Relaxed structures from a DFT study of In on Si's site at the quadruple Shockley stacking fault (4,4) on (0001) in SiC (P63mc); 4H polytype

They can include metastable forms, forms that only their symmetry keeps from distorting, and reference structures, such as a clean host or a free molecule. Many lattices were held, and may come from another functional. Learned potentials proposed many of the starting structures, and made any amorphous part.

A periodic cell with the fault and a point defect at one site (144 C, 1 In and 143 Si atoms, charge -1), relaxed in r2SCAN:
288
Lattice="9.2277 -5.3276 0 0 10.6552 0 0 0 30.1986" pbc="T T T"
Si 4.614 -2.664 0.009
Si 7.69 -2.664 0.009
Si 0 0 0.009
Si 3.076 0 0.009
Si 6.152 0 0.009
Si 1.538 2.663 0.009
Si 4.614 2.663 0.009
Si 7.69 2.663 0.009
Si 0 5.327 0.009
Si 3.076 5.327 0.009
Si 6.152 5.327 0.009
Si 1.538 7.991 0.009
C 4.614 -2.664 1.899
C 7.69 -2.664 1.899
C 0 0 1.898
C 3.076 0 1.899
C 6.152 0 1.898
C 1.538 2.664 1.899
C 4.614 2.664 1.898
C 7.69 2.664 1.899
C 0 5.327 1.899
C 3.076 5.327 1.898
C 6.152 5.327 1.899
C 1.538 7.991 1.899
Si 6.152 -3.552 2.525
Si 1.538 -0.888 2.524
Si 4.614 -0.888 2.524
Si 7.69 -0.888 2.525
Si 0 1.775 2.524
Si 3.076 1.776 2.525
Si 6.152 1.775 2.524
Si 1.538 4.44 2.524
Si 4.614 4.44 2.524
Si 7.69 4.439 2.525
Si 0 7.103 2.525
Si 3.076 7.103 2.525
C 6.152 -3.552 4.406
C 1.538 -0.888 4.406
C 4.615 -0.888 4.406
C 7.69 -0.888 4.406
C 0 1.775 4.406
C 3.076 1.776 4.406
C 6.152 1.775 4.406
C 1.539 4.44 4.406
C 4.614 4.44 4.406
C 7.69 4.439 4.406
C 0.001 7.103 4.406
C 3.076 7.103 4.406
Si 7.69 -4.44 5.042
Si 3.076 -1.775 5.04
Si 6.152 -1.776 5.042
Si 1.539 0.888 5.041
Si 4.614 0.888 5.041
Si 7.691 0.888 5.042
Si 0.001 3.551 5.04
Si 3.076 3.552 5.041
Si 6.152 3.551 5.04
Si 1.538 6.216 5.042
Si 4.615 6.216 5.042
Si 0.001 8.879 5.042
C 7.69 -4.44 6.928
C 3.076 -1.773 6.924
C 6.153 -1.776 6.928
C 1.539 0.888 6.928
C 4.614 0.888 6.927
C 7.691 0.888 6.928
C 0.003 3.551 6.924
C 3.076 3.552 6.928
C 6.15 3.551 6.924
C 1.539 6.216 6.928
C 4.614 6.216 6.928
C 0 8.879 6.928
Si 6.152 -3.552 7.561
Si 1.539 -0.887 7.558
Si 4.614 -0.887 7.558
Si 7.694 -0.89 7.555
Si 0.001 1.776 7.558
Si 3.076 1.776 7.56
Si 6.152 1.776 7.558
Si 1.539 4.439 7.558
Si 4.614 4.439 7.558
Si 7.686 4.437 7.555
Si 0.001 7.103 7.56
Si 3.076 7.108 7.555
C 6.152 -3.552 9.441
C 1.537 -0.886 9.436
C 4.616 -0.886 9.436
C 7.699 -0.893 9.43
C 0.001 1.774 9.436
C 3.077 1.776 9.439
C 6.152 1.774 9.436
C 1.54 4.44 9.436
C 4.613 4.44 9.436
C 7.682 4.435 9.43
C 0.001 7.104 9.441
C 3.076 7.114 9.43
Si 4.615 -2.659 10.073
Si 7.694 -2.666 10.073
Si 3.077 0.001 10.076
Si 6.164 -0.007 10.06
Si 1.539 2.663 10.076
Si 4.614 2.663 10.076
Si 7.687 2.661 10.073
Si 0.005 5.326 10.073
Si 3.076 5.341 10.059
Si 6.148 5.326 10.073
Si 9.217 5.321 10.059
Si 1.538 7.996 10.073
C 6.176 -0.014 11.923
C 9.205 5.314 11.923
C 3.076 5.355 11.923
C 4.616 -2.656 11.955
C 7.696 -2.67 11.955
C 3.076 0.003 11.956
C 1.541 2.663 11.956
C 4.612 2.663 11.956
C 7.684 2.658 11.955
C 0.009 5.325 11.955
C 6.144 5.325 11.955
C 1.537 8 11.955
Si 3.076 -1.767 12.591
Si 6.163 -1.778 12.586
Si 1.507 0.87 12.572
Si 4.646 0.87 12.572
Si 7.697 0.88 12.585
Si 0.008 3.547 12.591
Si 6.145 3.547 12.591
Si 9.218 3.549 12.586
Si 3.076 3.588 12.572
Si 1.542 6.226 12.585
Si 4.611 6.226 12.585
Si 7.683 6.208 12.585
C 1.347 0.778 14.393
C 4.805 0.778 14.393
C 3.076 3.772 14.393
C 3.076 -1.763 14.476
C 6.181 -1.802 14.473
C 7.727 0.876 14.472
C 0.011 3.546 14.477
C 6.141 3.545 14.476
C 9.2 3.526 14.473
C 7.654 6.204 14.473
C 1.53 6.253 14.473
C 4.623 6.253 14.473
Si 6.152 -3.552 15.102
Si 9.197 -3.576 15.092
Si 4.651 -0.903 15.092
Si 7.703 -0.895 15.101
In 3.076 1.776 15.11
Si 6.184 1.751 15.092
Si 7.677 4.432 15.101
Si 1.544 4.479 15.092
Si 4.609 4.479 15.092
Si 0 7.103 15.102
Si 3.076 7.118 15.101
Si 1.501 9.753 15.092
C 6.152 -3.552 17.004
C 1.534 -0.884 17.001
C 4.618 -0.884 17
C 7.693 -0.89 17.001
C 0.002 1.77 17.001
C 6.151 1.77 17
C 1.544 4.441 17
C 4.609 4.441 17
C 7.687 4.438 17.001
C 0 7.103 17.004
C 3.076 7.107 17.001
C 3.076 1.776 17.241
Si 7.691 -4.441 17.622
Si 3.076 -1.769 17.615
Si 6.153 -1.774 17.622
Si 7.689 0.886 17.622
Si 0.007 3.548 17.615
Si 6.146 3.548 17.615
Si 1.54 6.215 17.622
Si 4.612 6.215 17.622
Si 0 8.881 17.623
Si 1.535 0.886 17.669
Si 4.618 0.886 17.669
Si 3.076 3.556 17.668
C 3.076 -1.773 19.515
C 6.156 -1.777 19.519
C 7.692 0.885 19.519
C 0.003 3.55 19.515
C 6.149 3.55 19.515
C 9.224 3.551 19.519
C 1.54 6.219 19.519
C 4.613 6.219 19.519
C 7.688 6.212 19.519
C 1.519 0.876 19.558
C 4.634 0.876 19.558
C 3.076 3.574 19.558
Si 4.615 -2.661 20.137
Si 7.693 -2.666 20.137
Si 7.687 2.661 20.137
Si 0.003 5.326 20.137
Si 6.149 5.326 20.137
Si 1.538 7.995 20.137
Si 3.076 0 20.151
Si 6.162 -0.006 20.157
Si 1.538 2.663 20.151
Si 4.614 2.663 20.151
Si 3.076 5.338 20.157
Si 9.218 5.322 20.157
C 4.614 -2.662 22.033
C 7.692 -2.666 22.033
C 3.076 -0.002 22.043
C 6.16 -0.005 22.047
C 1.537 2.664 22.043
C 4.615 2.664 22.043
C 7.688 2.662 22.033
C 0.002 5.326 22.033
C 3.076 5.336 22.047
C 6.15 5.326 22.033
C 9.22 5.323 22.047
C 1.538 7.993 22.033
Si 6.152 -3.552 22.653
Si 9.227 -3.554 22.659
Si 4.616 -0.888 22.659
Si 7.695 -0.891 22.66
Si 3.076 1.775 22.659
Si 6.153 1.774 22.659
Si 1.539 4.441 22.659
Si 4.613 4.441 22.659
Si 7.685 4.436 22.66
Si 0 7.103 22.653
Si 3.076 7.109 22.66
Si 1.536 9.767 22.659
C 6.152 -3.552 24.545
C 4.615 -0.889 24.55
C 7.693 -0.89 24.55
C -0.001 1.775 24.549
C 3.076 1.775 24.55
C 6.152 1.775 24.549
C 1.538 4.44 24.549
C 4.614 4.44 24.549
C 7.687 4.437 24.55
C 0 7.103 24.545
C 3.076 7.106 24.55
C 1.537 9.766 24.55
Si 3.076 -1.775 25.177
Si 6.153 -1.777 25.174
Si 1.537 0.887 25.175
Si 4.614 0.887 25.175
Si 7.691 0.887 25.174
Si 0.001 3.55 25.176
Si 3.076 3.552 25.175
Si 6.15 3.55 25.176
Si 9.227 3.551 25.174
Si 1.538 6.216 25.174
Si 4.614 6.216 25.174
Si 7.689 6.214 25.174
C 7.689 -4.44 27.068
C 3.076 -1.776 27.07
C 6.152 -1.777 27.068
C 1.538 0.887 27.069
C 4.614 0.887 27.069
C 7.69 0.887 27.068
C 0.001 3.551 27.07
C 3.076 3.551 27.069
C 6.151 3.551 27.07
C 1.538 6.216 27.069
C 4.614 6.216 27.068
C 0 8.879 27.068
Si 6.152 -3.552 27.69
Si 1.538 -0.888 27.691
Si 4.614 -0.888 27.691
Si 7.69 -0.889 27.69
Si 0 1.775 27.691
Si 3.076 1.775 27.69
Si 6.152 1.775 27.69
Si 1.538 4.439 27.691
Si 4.614 4.439 27.69
Si 7.689 4.439 27.69
Si 0 7.103 27.69
Si 3.076 7.103 27.69
C 6.152 -3.552 29.576
C 1.538 -0.888 29.576
C 4.614 -0.888 29.576
C 7.69 -0.888 29.576
C 0 1.775 29.576
C 3.076 1.775 29.576
C 6.152 1.775 29.576
C 1.538 4.439 29.576
C 4.614 4.439 29.576
C 7.69 4.439 29.576
C 0 7.103 29.576
C 3.076 7.103 29.576

A periodic cell with the fault and a point defect at one site (144 C, 1 In and 143 Si atoms, charge -1), relaxed in r2SCAN:
288
Lattice="9.2277 -5.3276 0 0 10.6552 0 0 0 30.1986" pbc="T T T"
Si 4.614 -2.665 0.01
Si 7.69 -2.665 0.01
Si 0 -0.001 0.009
Si 3.076 -0.001 0.009
Si 6.152 -0.001 0.01
Si 1.538 2.663 0.009
Si 4.614 2.663 0.01
Si 7.69 2.663 0.01
Si 0 5.327 0.01
Si 3.076 5.327 0.01
Si 6.152 5.327 0.01
Si 1.538 7.991 0.01
C 4.613 -2.664 1.902
C 7.689 -2.664 1.901
C 0 0 1.901
C 3.075 0 1.901
C 6.151 0 1.902
C 1.537 2.663 1.901
C 4.613 2.663 1.901
C 7.689 2.663 1.902
C 0 5.327 1.902
C 3.075 5.327 1.902
C 6.151 5.327 1.902
C 1.537 7.991 1.901
Si 6.151 -3.552 2.526
Si 1.537 -0.888 2.525
Si 4.613 -0.888 2.525
Si 7.689 -0.889 2.526
Si -0.001 1.775 2.525
Si 3.075 1.775 2.525
Si 6.151 1.775 2.526
Si 1.537 4.439 2.525
Si 4.613 4.439 2.525
Si 7.689 4.439 2.525
Si 0 7.103 2.526
Si 3.075 7.103 2.525
C 6.151 -3.552 4.409
C 1.537 -0.888 4.409
C 4.613 -0.888 4.409
C 7.689 -0.888 4.409
C -0.001 1.775 4.409
C 3.075 1.775 4.409
C 6.151 1.775 4.409
C 1.537 4.439 4.409
C 4.613 4.439 4.409
C 7.689 4.439 4.409
C -0.001 7.103 4.409
C 3.075 7.103 4.409
Si 7.689 -4.44 5.042
Si 3.075 -1.776 5.042
Si 6.151 -1.776 5.042
Si 1.537 0.888 5.042
Si 4.613 0.887 5.042
Si 7.689 0.887 5.042
Si -0.001 3.551 5.042
Si 3.075 3.551 5.042
Si 6.151 3.551 5.042
Si 1.537 6.215 5.042
Si 4.613 6.215 5.042
Si -0.001 8.879 5.042
C 7.69 -4.44 6.93
C 3.075 -1.776 6.929
C 6.151 -1.776 6.93
C 1.538 0.888 6.93
C 4.613 0.888 6.93
C 7.689 0.888 6.929
C 0 3.551 6.93
C 3.075 3.551 6.93
C 6.152 3.551 6.93
C 1.537 6.215 6.93
C 4.613 6.215 6.929
C 0 8.879 6.93
Si 6.152 -3.552 7.558
Si 1.538 -0.888 7.559
Si 4.613 -0.888 7.559
Si 7.69 -0.889 7.558
Si 0 1.775 7.559
Si 3.075 1.775 7.559
Si 6.151 1.775 7.558
Si 1.538 4.439 7.559
Si 4.613 4.439 7.558
Si 7.69 4.44 7.559
Si 0 7.104 7.558
Si 3.075 7.104 7.558
C 6.153 -3.553 9.437
C 1.538 -0.888 9.44
C 4.613 -0.888 9.439
C 7.691 -0.889 9.437
C 0 1.775 9.44
C 3.076 1.775 9.44
C 6.151 1.775 9.437
C 1.538 4.439 9.439
C 4.613 4.439 9.437
C 7.69 4.439 9.439
C 0 7.104 9.437
C 3.076 7.104 9.437
Si 4.616 -2.665 10.069
Si 7.69 -2.665 10.071
Si 0.001 0 10.074
Si 3.075 0 10.074
Si 6.153 -0.002 10.069
Si 1.538 2.662 10.074
Si 4.614 2.663 10.071
Si 7.688 2.663 10.069
Si 0 5.329 10.069
Si 3.075 5.329 10.069
Si 6.15 5.326 10.069
Si 1.538 7.991 10.071
C 4.619 -2.666 11.946
C 7.691 -2.665 11.95
C 6.156 -0.004 11.946
C 4.614 2.663 11.95
C 7.686 2.661 11.947
C 0.001 5.331 11.946
C 3.076 5.331 11.946
C 6.149 5.324 11.946
C 1.539 7.991 11.95
C 0.001 0 11.954
C 3.076 -0.001 11.954
C 1.539 2.663 11.954
Si 3.082 -1.78 12.579
Si 6.154 -1.778 12.585
Si 1.539 0.887 12.601
Si 4.62 0.884 12.579
Si 7.69 0.887 12.582
Si 6.15 3.55 12.585
Si 9.223 3.548 12.579
Si 0.001 3.557 12.579
Si 3.076 3.557 12.579
Si 1.539 6.217 12.585
Si 4.615 6.215 12.583
Si 7.685 6.211 12.579
C 4.628 0.881 14.448
C 9.218 3.542 14.448
C -0.001 3.565 14.448
C 3.079 3.565 14.448
C 7.678 6.209 14.448
C 3.089 8.869 14.448
C 6.154 -1.778 14.467
C 1.539 0.887 14.488
C 7.691 0.887 14.462
C 6.152 3.55 14.467
C 1.539 6.216 14.467
C 4.615 6.215 14.462
Si 9.197 -3.535 15.09
Si 4.613 -0.888 15.098
Si 7.689 -0.884 15.106
Si 3.109 1.793 15.09
Si 6.158 1.774 15.105
Si 9.226 1.771 15.106
Si 1.539 4.436 15.098
Si 4.617 4.443 15.106
Si 7.693 4.44 15.098
Si 3.08 7.098 15.106
Si 6.148 7.102 15.106
Si 1.539 9.73 15.09
C 9.035 -3.441 16.914
C 3.272 1.887 16.914
C 1.54 9.542 16.914
C 4.608 -0.885 16.992
C 7.667 -0.861 16.998
C 9.217 1.74 16.998
C 6.19 1.782 16.998
C 1.539 4.43 16.992
C 7.699 4.443 16.992
C 4.64 4.466 16.998
C 3.089 7.067 16.998
C 6.117 7.11 16.998
Si 7.66 -4.423 17.608
Si 6.144 -1.772 17.616
Si 9.198 -1.76 17.608
In 1.539 0.887 17.637
Si 4.646 0.905 17.608
Si 7.691 0.887 17.625
Si 3.109 3.568 17.608
Si 6.163 3.556 17.616
Si 1.539 6.204 17.616
Si 4.615 6.214 17.625
Si 0.002 8.842 17.608
Si 3.077 8.842 17.608
C 7.693 -4.442 19.513
C 3.077 -1.775 19.513
C 6.152 -1.777 19.512
C 4.614 0.886 19.513
C 7.691 0.887 19.52
C 0.003 3.55 19.513
C 3.076 3.55 19.513
C 6.154 3.551 19.512
C 1.54 6.213 19.512
C 4.615 6.214 19.52
C 0.001 8.88 19.513
C 1.539 0.887 19.762
Si 4.614 -2.663 20.137
Si 7.694 -2.666 20.134
Si 6.151 -0.001 20.137
Si 4.613 2.661 20.134
Si 7.693 2.665 20.137
Si 0.003 5.324 20.137
Si 3.077 5.324 20.138
Si 6.156 5.327 20.137
Si 1.539 7.993 20.134
Si 3.081 -0.003 20.182
Si 1.54 2.666 20.182
Si 9.226 5.324 20.182
C 4.618 -2.665 22.035
C 7.692 -2.666 22.032
C 6.155 -0.004 22.035
C 4.614 2.662 22.032
C 7.688 2.662 22.035
C 0.002 5.329 22.035
C 3.076 5.329 22.035
C 6.151 5.324 22.035
C 1.539 7.992 22.032
C 3.098 -0.013 22.072
C 1.539 2.686 22.072
C 9.209 5.315 22.072
Si 1.539 -0.889 22.664
Si 4.624 -0.895 22.672
Si 7.694 -0.89 22.653
Si 0.001 1.775 22.664
Si 3.077 1.775 22.664
Si 6.151 1.773 22.653
Si 1.539 4.449 22.672
Si 4.613 4.438 22.653
Si 7.682 4.433 22.672
Si 0 7.105 22.653
Si 3.078 7.105 22.653
Si 6.155 7.1 22.653
C 6.154 -3.554 24.548
C 7.692 -0.89 24.548
C 6.151 1.774 24.548
C 4.613 4.438 24.548
C 0 7.104 24.548
C 3.077 7.104 24.548
C 4.622 -0.894 24.561
C -0.001 1.775 24.556
C 3.078 1.776 24.556
C 1.539 4.447 24.561
C 7.683 4.434 24.561
C 1.539 9.764 24.556
Si 3.079 -1.777 25.177
Si 6.157 -1.78 25.179
Si 1.539 0.887 25.177
Si 4.616 0.885 25.178
Si 7.691 0.887 25.173
Si 6.148 3.548 25.179
Si 0.002 3.553 25.178
Si 3.076 3.553 25.177
Si 9.226 3.55 25.178
Si 1.539 6.219 25.179
Si 4.615 6.214 25.173
Si 7.689 6.213 25.178
C 3.077 -1.777 27.073
C 6.155 -1.779 27.074
C 1.538 0.887 27.073
C 4.615 0.886 27.073
C 7.69 0.887 27.07
C 6.15 3.549 27.074
C 0.001 3.552 27.073
C 3.076 3.552 27.073
C 1.538 6.218 27.074
C 4.614 6.214 27.07
C 7.69 6.214 27.073
C 0 8.878 27.073
Si 1.538 -0.889 27.691
Si 4.615 -0.89 27.692
Si 7.691 -0.889 27.692
Si 0 1.775 27.691
Si 3.076 1.775 27.692
Si 6.152 1.774 27.692
Si 1.538 4.44 27.692
Si 4.613 4.439 27.692
Si 7.689 4.438 27.692
Si 0 7.103 27.692
Si 3.077 7.103 27.692
Si 6.152 7.102 27.692
C 1.538 -0.889 29.579
C 4.614 -0.889 29.58
C 7.69 -0.888 29.58
C 0 1.775 29.579
C 3.076 1.775 29.579
C 6.152 1.775 29.58
C 1.538 4.439 29.579
C 4.614 4.439 29.58
C 7.689 4.438 29.58
C 0 7.103 29.58
C 3.076 7.103 29.58
C 6.152 7.102 29.58

A periodic cell with the fault and a point defect at one site (144 C, 1 In and 143 Si atoms, charge -1), relaxed in r2SCAN:
288
Lattice="9.2277 -5.3276 0 0 10.6552 0 0 0 30.1986" pbc="T T T"
Si 4.614 -2.664 0.007
Si 7.69 -2.664 0.007
Si 0 0 0.007
Si 3.076 0 0.007
Si 6.152 0 0.007
Si 1.538 2.664 0.007
Si 4.613 2.663 0.007
Si 7.689 2.664 0.007
Si 0 5.327 0.007
Si 3.076 5.327 0.007
Si 6.152 5.327 0.007
Si 1.538 7.991 0.007
C 4.614 -2.664 1.894
C 7.69 -2.664 1.895
C 0 0 1.895
C 3.076 0 1.895
C 6.152 0 1.894
C 1.538 2.664 1.895
C 4.614 2.664 1.895
C 7.689 2.664 1.894
C 0 5.328 1.894
C 3.076 5.328 1.894
C 6.152 5.327 1.894
C 1.538 7.992 1.895
Si 6.152 -3.553 2.523
Si 1.538 -0.888 2.524
Si 4.614 -0.888 2.523
Si 7.69 -0.888 2.522
Si 0 1.776 2.524
Si 3.076 1.776 2.524
Si 6.152 1.775 2.522
Si 1.538 4.44 2.523
Si 4.613 4.44 2.522
Si 7.689 4.439 2.523
Si -0.001 7.104 2.522
Si 3.077 7.104 2.522
C 1.538 -0.888 4.403
C 4.615 -0.889 4.403
C 7.691 -0.887 4.402
C 0 1.775 4.403
C 3.076 1.776 4.403
C 6.152 1.774 4.402
C 9.227 1.777 4.402
C 1.538 4.441 4.403
C 4.613 4.44 4.402
C 7.689 4.439 4.403
C 3.077 7.104 4.402
C 6.152 7.102 4.402
Si 7.69 -4.44 5.04
Si 3.076 -1.776 5.04
Si 6.156 -1.778 5.037
Si 1.538 0.888 5.042
Si 4.614 0.888 5.04
Si 7.69 0.888 5.041
Si 6.148 3.549 5.037
Si 0 3.551 5.04
Si 3.076 3.551 5.04
Si 1.538 6.22 5.037
Si 4.614 6.215 5.041
Si 0 8.88 5.04
C 3.077 -1.775 6.924
C 6.161 -1.781 6.918
C 1.538 0.888 6.927
C 4.613 0.886 6.924
C 7.69 0.888 6.928
C 6.143 3.547 6.918
C 0.002 3.552 6.924
C 3.074 3.552 6.924
C 9.227 3.553 6.924
C 1.538 6.225 6.918
C 4.614 6.215 6.928
C 7.691 6.213 6.924
Si 4.625 -0.895 7.545
Si 7.679 4.433 7.546
Si 1.538 4.452 7.545
Si 6.156 -3.554 7.559
Si 1.538 -0.887 7.563
Si 7.694 -0.89 7.559
Si 0.001 1.775 7.563
Si 3.075 1.775 7.563
Si 6.148 1.773 7.559
Si 4.61 4.438 7.559
Si 0 7.108 7.559
Si 3.076 7.108 7.559
C 1.538 -0.886 9.442
C 4.638 -0.902 9.408
C 7.698 -0.89 9.44
C 0.002 1.774 9.442
C 3.074 1.774 9.442
C 6.146 1.77 9.44
C 9.226 1.783 9.44
C 4.606 4.437 9.44
C 7.666 4.426 9.408
C 1.538 4.467 9.408
C 3.078 7.111 9.44
C 6.158 7.098 9.44
Si 4.624 -2.666 10.072
Si 7.696 -2.668 10.076
Si 3.108 -0.019 10.058
Si 6.159 -0.008 10.072
Si 1.538 2.7 10.058
Si 4.607 2.659 10.077
Si 7.68 2.661 10.072
Si 0.003 5.337 10.072
Si 3.073 5.337 10.072
Si 6.145 5.32 10.072
Si 9.196 5.309 10.058
Si 1.538 7.999 10.077
C 3.267 -0.111 11.88
C 1.538 2.884 11.88
C 9.037 5.217 11.88
C 7.699 -2.669 11.962
C 6.188 -0.011 11.96
C 9.22 0.036 11.96
C 7.663 2.638 11.96
C 4.605 2.658 11.962
C 6.116 5.316 11.96
C 3.084 5.364 11.96
C 1.538 8.001 11.962
C 4.641 7.966 11.96
Si 3.11 -1.793 12.574
Si 6.163 -1.783 12.584
In 1.538 0.888 12.591
Si 4.646 0.867 12.574
Si 7.69 0.888 12.584
Si 6.141 3.545 12.584
Si 9.194 3.534 12.574
Si 0.002 3.589 12.574
Si 3.074 3.589 12.574
Si 1.538 6.228 12.584
Si 4.614 6.215 12.584
Si 7.658 6.195 12.574
C 7.691 -4.44 14.478
C 3.076 -1.775 14.478
C 6.153 -1.777 14.479
C 4.613 0.887 14.478
C 7.69 0.888 14.479
C 0.001 3.551 14.478
C 3.075 3.551 14.478
C 6.151 3.551 14.479
C 1.538 6.217 14.479
C 4.614 6.215 14.479
C 0 8.88 14.478
C 1.538 0.888 14.722
Si 9.224 -3.55 15.147
Si 4.612 -0.887 15.106
Si 7.693 -0.889 15.105
Si 3.08 1.778 15.147
Si 6.15 1.773 15.105
Si 1.538 4.437 15.106
Si 4.611 4.438 15.105
Si 7.692 4.441 15.106
Si 0 7.106 15.105
Si 3.077 7.106 15.105
Si 6.154 7.101 15.105
Si 1.538 9.762 15.147
C 6.149 -3.551 17.006
C 9.207 -3.54 17.042
C 4.612 -0.887 17.01
C 7.688 -0.886 17.006
C 3.097 1.788 17.042
C 6.155 1.776 17.006
C 1.538 4.437 17.009
C 4.616 4.441 17.006
C 7.692 4.441 17.009
C -0.001 7.101 17.006
C 3.077 7.101 17.006
C 1.538 9.743 17.042
Si 6.151 -1.775 17.624
Si 9.223 -1.772 17.638
Si 1.538 0.888 17.621
Si 4.62 0.89 17.638
Si 7.69 0.888 17.624
Si 9.226 3.545 17.638
Si 3.081 3.556 17.638
Si 6.153 3.552 17.624
Si 1.538 6.214 17.624
Si 4.614 6.215 17.624
Si 7.684 6.217 17.638
Si 3.078 8.873 17.638
C 3.08 -1.779 19.528
C 6.153 -1.777 19.519
C 1.538 0.888 19.521
C 4.618 0.885 19.528
C 7.69 0.888 19.519
C 9.223 3.549 19.528
C 0 3.557 19.528
C 3.076 3.557 19.528
C 6.15 3.551 19.519
C 1.538 6.217 19.519
C 4.614 6.215 19.519
C 7.685 6.213 19.528
Si 4.617 -2.665 20.144
Si 7.69 -2.664 20.143
Si 0 0 20.142
Si 3.076 0 20.143
Si 6.154 -0.002 20.144
Si 1.538 2.664 20.143
Si 4.613 2.663 20.143
Si 7.687 2.662 20.144
Si 0 5.33 20.144
Si 3.076 5.33 20.144
Si 6.149 5.326 20.144
Si 1.538 7.992 20.143
C 4.615 -2.665 22.035
C 7.69 -2.664 22.035
C -0.001 0 22.035
C 3.076 -0.001 22.035
C 6.153 -0.001 22.035
C 1.538 2.664 22.035
C 4.613 2.663 22.035
C 7.688 2.663 22.035
C 0 5.329 22.035
C 3.076 5.329 22.035
C 6.15 5.326 22.035
C 1.538 7.991 22.035
Si 6.152 -3.553 22.656
Si 1.537 -0.888 22.656
Si 4.614 -0.889 22.655
Si 7.69 -0.888 22.656
Si 0 1.775 22.656
Si 3.075 1.775 22.655
Si 6.151 1.775 22.656
Si 1.538 4.44 22.655
Si 4.613 4.439 22.656
Si 7.689 4.439 22.655
Si -0.001 7.104 22.656
Si 3.076 7.104 22.656
C 6.152 -3.552 24.545
C 1.537 -0.889 24.544
C 4.613 -0.889 24.544
C 7.69 -0.888 24.545
C -0.001 1.776 24.544
C 3.075 1.775 24.544
C 6.151 1.775 24.545
C 1.538 4.439 24.544
C 4.613 4.439 24.545
C 7.689 4.439 24.544
C -0.001 7.103 24.545
C 3.076 7.103 24.545
Si 7.689 -4.44 25.173
Si 3.075 -1.776 25.173
Si 6.152 -1.776 25.173
Si 1.537 0.887 25.173
Si 4.613 0.887 25.173
Si 7.689 0.888 25.173
Si 0 3.551 25.173
Si 3.075 3.551 25.173
Si 6.151 3.551 25.173
Si 1.538 6.215 25.173
Si 4.614 6.215 25.173
Si -0.001 8.879 25.173
C 7.689 -4.44 27.065
C 3.075 -1.776 27.065
C 6.152 -1.776 27.065
C 1.537 0.887 27.065
C 4.613 0.887 27.065
C 7.689 0.887 27.065
C 0 3.551 27.065
C 3.075 3.551 27.065
C 6.151 3.551 27.065
C 1.538 6.215 27.065
C 4.614 6.215 27.065
C -0.001 8.879 27.065
Si 6.151 -3.552 27.689
Si 1.538 -0.889 27.689
Si 4.613 -0.889 27.688
Si 7.689 -0.889 27.689
Si 0 1.775 27.689
Si 3.075 1.775 27.689
Si 6.151 1.775 27.688
Si 1.538 4.439 27.689
Si 4.613 4.439 27.689
Si 7.689 4.439 27.688
Si 0 7.103 27.689
Si 3.076 7.103 27.689
C 6.152 -3.552 29.572
C 1.538 -0.888 29.573
C 4.614 -0.888 29.572
C 7.69 -0.888 29.572
C 0 1.775 29.573
C 3.076 1.775 29.572
C 6.151 1.775 29.572
C 1.538 4.439 29.572
C 4.614 4.439 29.572
C 7.69 4.439 29.572
C 0 7.103 29.572
C 3.076 7.103 29.572
